Relaxed structures from a DFT study of these cases:
- the reaction N-H* + Ru(EtCp)(dmpd) → N-Ru(EtCp)* + Hdmpd (Ru(EtCp)(dmpd) = (2,4-dimethylpentadienyl)(ethylcyclopentadienyl)ruthenium) on amorphous Si3N4 with 4.3 NH2 and 4.3 NH per nm²
- (2,4-dimethylpentadienyl)(ethylcyclopentadienyl)ruthenium adsorbed on amorphous Si3N4 with 4.3 NH2 and 4.3 NH per nm²
- the reaction N-H* + Ru(EtCp)(dmpd) → N-Ru(dmpd)* + EtCpH (Ru(EtCp)(dmpd) = (2,4-dimethylpentadienyl)(ethylcyclopentadienyl)ruthenium) on amorphous Si3N4 with 4.3 NH2 and 4.3 NH per nm²

They can include metastable forms and reference structures, such as a clean host or a free molecule. Learned potentials proposed many of the starting structures, and made any amorphous part.

A slab (C7H36N46RuSi31), relaxed in r2SCAN+rVV10 with the first 39 atoms held:
121
Lattice="10.7284 0 0 0.5929 10.8538 0 0 0 32.5" pbc="T T F"
H 2.188 4.547 6
H 5.754 2.33 6.18
H 10.494 4.26 6.169
H 3.997 7.335 6.398
H 6.981 8.052 6.418
H 3.483 2.948 6.589
H 6.258 10.457 6.727
H 5.228 4.858 6.786
Si 1.007 4.578 6.898
H 1.956 8.568 7.009
H 10.335 1.802 7.178
N 3.734 6.919 7.282
Si 5.192 1.868 7.478
N 3.711 2.662 7.536
N 8.811 6.255 7.483
H 2.967 10.382 7.474
N 5.474 0.144 7.553
H 8.732 0.884 7.606
H 11.187 8.916 7.608
N 0.959 6.191 7.706
Si 7.428 7.49 7.714
N 8.138 0.096 7.828
Si 4.791 5.75 7.882
Si 2.231 7.385 7.867
N 10.335 8.554 8.019
N 1.193 3.546 8.276
Si 10.277 6.88 8.401
N 3.258 10.443 8.433
Si 10.619 2.415 8.501
N 6.178 6.616 8.522
Si 6.696 0.455 8.708
N 6.376 2.136 8.84
Si 2.89 3.427 8.774
Si 9.291 9.658 8.783
Si 8.696 4.95 8.914
N 7.897 8.588 8.904
N 9.094 3.269 8.985
N 3.942 4.813 9.137
N 2.371 7.853 9.543
Si 2.261 0.796 9.615
N 0.54 1.141 9.562
Si 3.484 9.26 9.629
Si 7.496 3.028 9.841
N 9.8 5.962 9.79
N 7.274 4.74 9.892
N 3.078 2.262 9.998
N 4.979 8.628 10.002
Si 6.639 8.915 10.038
Si 6.427 6.201 10.217
N 7.098 10.53 10.338
N 9.642 10.532 10.31
Si 3.917 5.099 10.821
N 3.422 10.559 10.807
Si 10.521 0.275 10.895
Si 1.965 7.067 11.102
N 7.034 7.591 11.096
N 5.013 6.281 11.249
N 2.292 5.345 11.269
N 7.784 2.459 11.465
Si 10.029 5.747 11.455
Si 8.421 10.341 11.501
Si 3.649 2.449 11.624
N 4.633 3.793 11.601
Si 4.71 7.943 11.617
N 0.961 9.686 11.602
N 10.524 4.118 11.839
N 11.111 7.054 11.761
N 3.038 7.995 12.139
N 4.736 1.269 12.238
N 10.475 1.358 12.272
Si 9.428 2.778 12.282
Si 4.374 10.709 12.258
Si 1.464 4.265 12.399
Si 10.631 8.577 12.409
N 8.955 8.864 12.353
Si 6.445 1.766 12.547
H 5.069 4.05 12.477
N 8.717 6.029 12.518
N 2.22 2.696 12.584
Si 7.907 7.517 12.559
N 5.267 9.284 12.585
Si 2.144 9.37 12.824
N 7.378 0.38 12.897
Si 1.264 1.398 13.227
H 8.605 5.35 13.263
N 2.941 10.832 13.314
H 5.737 9.164 13.474
H 7.768 10.614 13.674
N 6.197 2.791 13.897
N 8.994 3.205 13.912
N 0.86 8.815 13.865
N 1.611 4.976 13.963
H 1.26 5.916 14.079
N 7.055 7.607 14.061
H 6.851 3.506 14.176
H 6.289 6.932 14.17
H 5.286 2.861 14.318
H 8.525 2.468 14.427
H 9.83 3.445 14.434
H 0.991 8.118 14.584
H 1.357 4.39 14.747
N 0.777 1.816 14.838
H 9.673 9.951 15.069
H 10.686 1.316 15.158
H 1.515 1.663 15.515
H 6.827 0.525 15.7
Ru 7.36 8.501 15.754
H 10.358 7.261 15.923
C 8.994 9.77 15.893
C 7.805 10.516 16.227
H 1.135 9.101 16.76
C 10.223 7.691 16.919
C 9.129 8.706 16.864
H 1.597 7.537 17.445
C 0.81 8.293 17.418
C 7.231 9.933 17.397
H 9.911 6.868 17.568
C 8.041 8.834 17.787
H 6.309 10.24 17.864
H 0.695 8.701 18.423
H 7.835 8.152 18.599

A slab (H28N46Si31), relaxed in r2SCAN+rVV10 with the first 39 atoms held:
105
Lattice="10.7284 0 0 0.5929 10.8538 0 0 0 32.5" pbc="T T F"
H 2.188 4.547 6
H 5.754 2.33 6.18
H 10.494 4.26 6.169
H 3.997 7.335 6.398
H 6.981 8.052 6.418
H 3.483 2.948 6.589
H 6.258 10.457 6.727
H 5.228 4.858 6.786
Si 1.007 4.578 6.898
H 1.956 8.568 7.009
H 10.335 1.802 7.178
N 3.734 6.919 7.282
Si 5.192 1.868 7.478
N 3.711 2.662 7.536
N 8.811 6.255 7.483
H 2.967 10.382 7.474
N 5.474 0.144 7.553
H 8.732 0.884 7.606
H 11.187 8.916 7.608
N 0.959 6.191 7.706
Si 7.428 7.49 7.714
N 8.138 0.096 7.828
Si 4.791 5.75 7.882
Si 2.231 7.385 7.867
N 10.335 8.554 8.019
N 1.193 3.546 8.276
Si 10.277 6.88 8.401
N 3.258 10.443 8.433
Si 10.619 2.415 8.501
N 6.178 6.616 8.522
Si 6.696 0.455 8.708
N 6.376 2.136 8.84
Si 2.89 3.427 8.774
Si 9.291 9.658 8.783
Si 8.696 4.95 8.914
N 7.897 8.588 8.904
N 9.094 3.269 8.985
N 3.942 4.813 9.137
N 2.371 7.853 9.543
Si 2.26 0.795 9.616
N 0.538 1.137 9.562
Si 3.485 9.261 9.629
Si 7.496 3.029 9.838
N 9.803 5.959 9.787
N 7.274 4.74 9.891
N 3.076 2.261 9.996
N 4.979 8.626 10.001
Si 6.639 8.916 10.04
Si 6.424 6.199 10.215
N 7.1 10.53 10.344
N 9.643 10.519 10.316
Si 3.916 5.099 10.822
N 3.425 10.559 10.807
Si 10.523 0.268 10.898
Si 1.961 7.07 11.101
N 7.04 7.587 11.096
N 5.012 6.284 11.248
N 2.29 5.348 11.266
Si 10.04 5.742 11.449
N 7.787 2.46 11.458
Si 8.422 10.338 11.511
Si 3.652 2.448 11.621
N 4.63 3.793 11.596
Si 4.698 7.944 11.615
N 0.962 9.683 11.612
N 10.531 4.113 11.831
N 11.107 7.057 11.76
N 3.031 7.994 12.142
N 4.74 1.269 12.238
N 10.478 1.355 12.27
Si 9.434 2.775 12.274
Si 4.378 10.705 12.261
Si 1.469 4.262 12.397
Si 10.634 8.578 12.424
N 8.955 8.864 12.378
Si 6.448 1.776 12.541
H 5.077 4.028 12.476
N 8.727 6.021 12.511
Si 7.919 7.506 12.542
N 2.223 2.693 12.581
N 5.264 9.277 12.585
Si 2.143 9.368 12.839
N 7.384 0.392 12.898
Si 1.269 1.397 13.225
H 8.588 5.321 13.232
N 2.944 10.831 13.316
H 5.747 9.111 13.462
H 7.844 10.672 13.718
N 6.191 2.854 13.842
N 9.002 3.204 13.907
N 0.857 8.815 13.877
N 1.615 4.977 13.956
N 7.033 7.625 14.035
H 1.292 5.926 14.07
H 6.9 3.477 14.192
H 6.419 6.851 14.259
H 8.557 2.447 14.416
H 5.351 2.801 14.394
H 9.848 3.435 14.42
H 0.963 8.148 14.628
H 1.365 4.401 14.748
N 0.782 1.824 14.833
H 7.619 7.807 14.84
H 10.729 1.272 15.168
H 1.538 1.713 15.499

A slab (C7H38N46RuSi31), relaxed in r2SCAN+rVV10 with the first 39 atoms held:
123
Lattice="10.7284 0 0 0.5929 10.8538 0 0 0 32.5" pbc="T T F"
H 2.188 4.547 6
H 5.754 2.33 6.18
H 10.494 4.26 6.169
H 3.997 7.335 6.398
H 6.981 8.052 6.418
H 3.483 2.948 6.589
H 6.258 10.457 6.727
H 5.228 4.858 6.786
Si 1.007 4.578 6.898
H 1.956 8.568 7.009
H 10.335 1.802 7.178
N 3.734 6.919 7.282
Si 5.192 1.868 7.478
N 3.711 2.662 7.536
N 8.811 6.255 7.483
H 2.967 10.382 7.474
N 5.474 0.144 7.553
H 8.732 0.884 7.606
H 11.187 8.916 7.608
N 0.959 6.191 7.706
Si 7.428 7.49 7.714
N 8.138 0.096 7.828
Si 4.791 5.75 7.882
Si 2.231 7.385 7.867
N 10.335 8.554 8.019
N 1.193 3.546 8.276
Si 10.277 6.88 8.401
N 3.258 10.443 8.433
Si 10.619 2.415 8.501
N 6.178 6.616 8.522
Si 6.696 0.455 8.708
N 6.376 2.136 8.84
Si 2.89 3.427 8.774
Si 9.291 9.658 8.783
Si 8.696 4.95 8.914
N 7.897 8.588 8.904
N 9.094 3.269 8.985
N 3.942 4.813 9.137
N 2.371 7.853 9.543
Si 2.248 0.792 9.616
N 0.523 1.129 9.57
Si 3.486 9.261 9.63
Si 7.498 3.03 9.837
N 9.811 5.951 9.784
N 7.27 4.738 9.881
N 3.076 2.254 9.987
N 4.98 8.63 10.017
Si 6.643 8.911 10.042
Si 6.433 6.2 10.212
N 9.634 10.48 10.345
N 7.097 10.527 10.352
Si 3.921 5.113 10.819
N 3.408 10.556 10.81
Si 10.511 0.259 10.918
Si 1.948 7.078 11.102
N 7.086 7.578 11.066
N 2.294 5.361 11.265
N 5.023 6.293 11.251
Si 10.035 5.73 11.447
N 7.792 2.468 11.457
Si 8.403 10.324 11.542
Si 3.661 2.453 11.603
N 4.641 3.799 11.581
Si 4.685 7.945 11.627
N 0.939 9.676 11.649
N 10.543 4.107 11.837
N 11.089 7.06 11.762
N 4.738 1.271 12.23
N 3.022 7.994 12.15
N 10.485 1.354 12.288
Si 9.437 2.776 12.286
Si 4.369 10.711 12.257
Si 1.48 4.27 12.393
Si 6.448 1.786 12.538
H 5.078 4.044 12.461
N 8.702 5.972 12.483
Si 10.616 8.563 12.467
N 8.921 8.857 12.495
N 2.238 2.704 12.555
Si 7.891 7.454 12.551
N 5.263 9.28 12.587
N 7.379 0.408 12.907
Si 2.135 9.366 12.851
Si 1.286 1.423 13.221
H 8.638 5.32 13.259
N 2.935 10.834 13.318
H 5.654 9.128 13.509
H 7.837 10.722 13.766
N 6.194 2.836 13.865
N 8.997 3.199 13.913
N 1.645 5.007 13.941
N 0.871 8.785 13.905
H 1.406 5.987 14.002
N 7.027 7.491 14.03
H 6.86 3.535 14.155
H 5.296 2.894 14.315
H 6.405 6.727 14.279
H 8.496 2.463 14.399
H 9.846 3.37 14.446
H 0.994 8.098 14.635
H 1.286 4.494 14.735
N 0.893 1.978 14.813
H 4.828 0.588 15.329
H 0.25 1.397 15.332
Ru 7.702 8.811 15.252
H 1.73 2.091 15.374
H 4.445 9.977 15.5
H 10.711 10.351 15.6
H 9.152 0.96 15.908
C 5.157 10.627 16.008
C 9.478 0.005 16.327
H 6.98 0.767 16.264
H 5.388 7.966 16.437
C 6.365 9.869 16.475
H 10.068 8.234 16.568
C 7.605 10.578 16.572
C 6.312 8.456 16.74
C 8.891 9.999 16.666
C 9.068 8.584 16.821
H 4.044 0.207 16.869
H 10.074 0.208 17.223
H 6.736 8.038 17.648
H 8.629 8.036 17.647

A slab (C7H38N46RuSi31), relaxed in r2SCAN+rVV10 with the first 39 atoms held:
123
Lattice="10.7284 0 0 0.5929 10.8538 0 0 0 32.5" pbc="T T F"
H 2.188 4.547 6
H 5.754 2.33 6.18
H 10.494 4.26 6.169
H 3.997 7.335 6.398
H 6.981 8.052 6.418
H 3.483 2.948 6.589
H 6.258 10.457 6.727
H 5.228 4.858 6.786
Si 1.007 4.578 6.898
H 1.956 8.568 7.009
H 10.335 1.802 7.178
N 3.734 6.919 7.282
Si 5.192 1.868 7.478
N 3.711 2.662 7.536
N 8.811 6.255 7.483
H 2.967 10.382 7.474
N 5.474 0.144 7.553
H 8.732 0.884 7.606
H 11.187 8.916 7.608
N 0.959 6.191 7.706
Si 7.428 7.49 7.714
N 8.138 0.096 7.828
Si 4.791 5.75 7.882
Si 2.231 7.385 7.867
N 10.335 8.554 8.019
N 1.193 3.546 8.276
Si 10.277 6.88 8.401
N 3.258 10.443 8.433
Si 10.619 2.415 8.501
N 6.178 6.616 8.522
Si 6.696 0.455 8.708
N 6.376 2.136 8.84
Si 2.89 3.427 8.774
Si 9.291 9.658 8.783
Si 8.696 4.95 8.914
N 7.897 8.588 8.904
N 9.094 3.269 8.985
N 3.942 4.813 9.137
N 2.371 7.853 9.543
Si 2.249 0.792 9.616
N 0.524 1.129 9.57
Si 3.486 9.261 9.63
Si 7.498 3.03 9.837
N 9.811 5.952 9.784
N 7.27 4.738 9.881
N 3.076 2.254 9.988
N 4.98 8.63 10.017
Si 6.643 8.911 10.042
Si 6.433 6.2 10.212
N 9.634 10.481 10.344
N 7.097 10.527 10.352
Si 3.921 5.112 10.819
N 3.408 10.556 10.81
Si 10.512 0.259 10.917
Si 1.948 7.077 11.103
N 7.084 7.578 11.067
N 2.294 5.36 11.265
N 5.023 6.292 11.251
Si 10.035 5.73 11.447
N 7.792 2.467 11.457
Si 8.404 10.325 11.542
Si 3.661 2.452 11.604
N 4.64 3.799 11.582
Si 4.686 7.944 11.627
N 0.939 9.676 11.648
N 10.542 4.107 11.837
N 11.089 7.059 11.763
N 4.738 1.271 12.23
N 3.022 7.994 12.15
N 10.485 1.354 12.286
Si 9.436 2.776 12.285
Si 4.37 10.71 12.257
Si 1.479 4.269 12.394
Si 6.447 1.785 12.539
H 5.078 4.046 12.461
N 8.702 5.974 12.483
Si 10.616 8.564 12.465
N 8.922 8.857 12.491
N 2.238 2.703 12.557
Si 7.891 7.456 12.551
N 5.263 9.28 12.587
N 7.38 0.408 12.907
Si 2.136 9.366 12.851
Si 1.284 1.421 13.221
H 8.636 5.32 13.258
N 2.936 10.833 13.318
H 5.655 9.127 13.509
H 7.835 10.721 13.764
N 6.193 2.833 13.869
N 8.997 3.201 13.912
N 1.644 5 13.944
N 0.87 8.786 13.905
H 1.387 5.974 14.017
N 7.028 7.491 14.03
H 6.857 3.535 14.155
H 5.291 2.897 14.31
H 6.408 6.724 14.276
H 8.499 2.466 14.403
H 9.844 3.383 14.444
H 0.991 8.099 14.634
H 1.304 4.473 14.736
N 0.883 1.964 14.814
H 4.828 0.582 15.335
H 0.21 1.396 15.308
Ru 7.7 8.803 15.263
H 1.71 2.038 15.396
H 4.442 9.972 15.497
H 10.705 10.338 15.626
H 9.148 0.947 15.942
C 5.152 10.62 16.01
H 6.977 0.756 16.285
H 5.382 7.954 16.43
C 10.065 10.843 16.355
C 6.358 9.858 16.481
H 10.057 8.217 16.585
C 7.598 10.565 16.589
C 6.303 8.444 16.741
C 8.882 9.984 16.688
C 9.056 8.567 16.837
H 4.035 0.198 16.871
H 10.068 0.186 17.253
H 6.721 8.024 17.651
H 8.614 8.016 17.659
